Relaxed structures: Fm-3m KBr(100) on P4/nmm LaSF(001)

4 cells of KBr(100) on 5 of LaSF(001), with [01-1] along [120]; the film is strained by −2.4% and −2.4% in the plane and +0.5% along its normal. The learned potential PET-MAD placed the film on the substrate, for up to three pairs of terminations. DFT then relaxed up to 6 Å on each side of the interface, with the rest of the substrate held and the rest of the film rigid, and the same atoms of each slab alone.

The interface (24 Br, 30 F, 24 K, 30 La and 30 S atoms), relaxed in r2SCAN+rVV10:
138
Lattice="4.0386 8.0772 0 -8.0772 4.0386 0 0 0 51.84" pbc="T T F"
S -6.056 4.04 6.594
S -2.017 4.04 6.594
S -6.056 8.078 6.594
S -2.017 8.078 6.594
S 2.022 8.078 6.594
La 0.004 2.014 7.489
La -4.034 6.053 7.489
La 0.004 6.053 7.489
La -4.034 10.092 7.489
La 0.004 10.092 7.489
F -2.017 2.016 9.104
F -4.033 4.034 9.106
F 0.006 4.034 9.106
F -6.055 6.054 9.104
F -2.017 6.054 9.104
F 2.022 6.054 9.104
F -4.033 8.072 9.106
F 0.006 8.072 9.106
F -2.017 10.093 9.104
F -4.033 12.111 9.106
La -6.056 4.037 10.71
La -2.017 4.037 10.71
La -6.056 8.076 10.71
La -2.017 8.076 10.71
La 2.022 8.076 10.71
S -4.039 2.019 11.534
S 0 2.019 11.534
S -4.039 6.058 11.534
S 0 6.058 11.534
S -4.039 10.097 11.534
S -6.058 4.039 13.64
S -2.019 4.039 13.64
S 2.019 4.039 13.64
S -2.019 8.077 13.64
S 2.019 8.077 13.64
La -4.039 2.019 14.462
La 0 2.019 14.462
La -4.039 6.058 14.462
La 0 6.058 14.462
La -4.039 10.097 14.462
F 0 0 16.053
F -2.019 2.019 16.053
F -4.039 4.039 16.053
F 0 4.039 16.053
F -6.058 6.058 16.053
F -2.019 6.058 16.053
F 2.019 6.058 16.053
F -4.039 8.077 16.053
F 0 8.077 16.053
F -2.019 10.096 16.053
La -6.058 4.039 17.644
La -2.019 4.039 17.644
La 2.019 4.039 17.644
La -2.019 8.077 17.644
La 2.019 8.077 17.644
S -4.039 2.019 18.466
S 0 2.019 18.466
S -4.039 6.058 18.466
S 0 6.058 18.466
S -4.039 10.097 18.466
S -6.058 4.039 20.572
S -2.019 4.039 20.572
S 2.019 4.039 20.572
S -2.019 8.077 20.572
S 2.019 8.077 20.572
La 0 2.02 21.376
La -4.025 6.072 21.401
La -0.013 6.07 21.402
La -4.024 10.084 21.401
La -0.012 10.083 21.401
F -2.029 2.018 22.948
F -0.001 4.049 22.948
F -6.047 6.06 22.948
F -4.037 12.105 22.947
F -4.038 4.04 22.98
F -2.035 6.068 23.012
F 2.021 6.057 22.98
F -4.028 8.096 23.01
F -0.011 8.06 23.013
F -1.998 10.086 23.011
La -6.057 4.044 24.521
La -2.018 4.036 24.527
La 2.017 4.038 24.524
La 2.025 8.077 24.524
La -2.017 8.078 24.802
S -0.002 2.017 25.366
S -3.961 2.018 25.48
S -0.001 5.98 25.488
S -4.114 6.067 25.486
S -4.029 10.172 25.48
Br -1.989 8.093 28.005
K -0.921 5.08 28.725
K -4.998 7.05 28.727
K 1.044 9.155 28.719
K -3.026 11.122 28.721
Br -3.989 4.062 28.869
Br 2.061 6.088 28.869
Br 0.047 2.044 29.011
K 0.05 2.044 32.138
K -3.986 4.064 32.081
Br -0.967 5.102 32.057
K 2.071 6.085 32.081
Br -4.969 7.102 32.056
K -1.968 8.102 32.087
Br 1.032 9.104 32.054
Br -2.968 11.102 32.053
Br 0.054 2.042 35.362
Br -3.985 4.062 35.362
K -0.956 5.071 35.362
Br 2.073 6.081 35.362
K -4.994 7.091 35.362
Br -1.965 8.1 35.362
K 1.064 9.11 35.362
K -2.975 11.129 35.362
K 0.054 2.042 38.653
K -3.985 4.062 38.653
Br -0.956 5.071 38.653
K 2.073 6.081 38.653
Br -4.994 7.091 38.653
K -1.965 8.1 38.653
Br 1.064 9.11 38.653
Br -2.975 11.129 38.653
Br 0.06 2.05 41.934
Br -3.978 4.069 41.934
K -0.948 5.078 41.944
Br 2.08 6.088 41.934
K -4.986 7.097 41.944
Br -1.959 8.108 41.934
K 1.072 9.116 41.944
K -2.967 11.135 41.944
K 0.054 2.046 45.209
K -3.985 4.066 45.209
Br -0.956 5.078 45.236
K 2.073 6.085 45.209
Br -4.995 7.097 45.236
K -1.965 8.104 45.209
Br 1.063 9.117 45.236
Br -2.975 11.136 45.236

The strained slab of Fm-3m KBr(100) alone (24 Br and 24 K atoms), relaxed in r2SCAN+rVV10:
48
Lattice="4.0386 8.0772 0 -8.0772 4.0386 0 0 0 30.24" pbc="T T F"
Br 0.05 2.051 6.894
Br -3.975 4.065 6.893
K -0.948 5.072 6.91
Br 2.081 6.08 6.895
K -4.994 7.088 6.911
Br -1.967 8.104 6.893
K 1.063 9.108 6.898
K -2.971 11.136 6.919
K 0.062 2.028 10.192
K -3.979 4.052 10.187
Br -0.947 5.059 10.191
K 2.082 6.067 10.191
Br -4.987 7.085 10.194
K -1.954 8.086 10.194
Br 1.072 9.099 10.188
Br -2.97 11.115 10.197
Br 0.061 2.036 13.473
Br -3.978 4.056 13.473
K -0.949 5.065 13.473
Br 2.08 6.075 13.473
K -4.987 7.085 13.473
Br -1.958 8.094 13.473
K 1.071 9.104 13.473
K -2.968 11.123 13.473
K 0.061 2.036 16.764
K -3.978 4.056 16.764
Br -0.949 5.065 16.764
K 2.08 6.075 16.764
Br -4.987 7.085 16.764
K -1.958 8.094 16.764
Br 1.071 9.104 16.764
Br -2.968 11.123 16.764
Br 0.067 2.044 20.045
Br -3.971 4.063 20.045
Br 2.087 6.082 20.045
Br -1.952 8.102 20.045
K -0.941 5.071 20.054
K -4.979 7.091 20.054
K 1.079 9.11 20.054
K -2.96 11.129 20.054
K 0.061 2.04 23.32
K -3.978 4.06 23.32
Br -0.949 5.072 23.347
K 2.08 6.079 23.32
Br -4.988 7.091 23.347
K -1.958 8.098 23.32
Br 1.07 9.111 23.347
Br -2.968 11.13 23.347
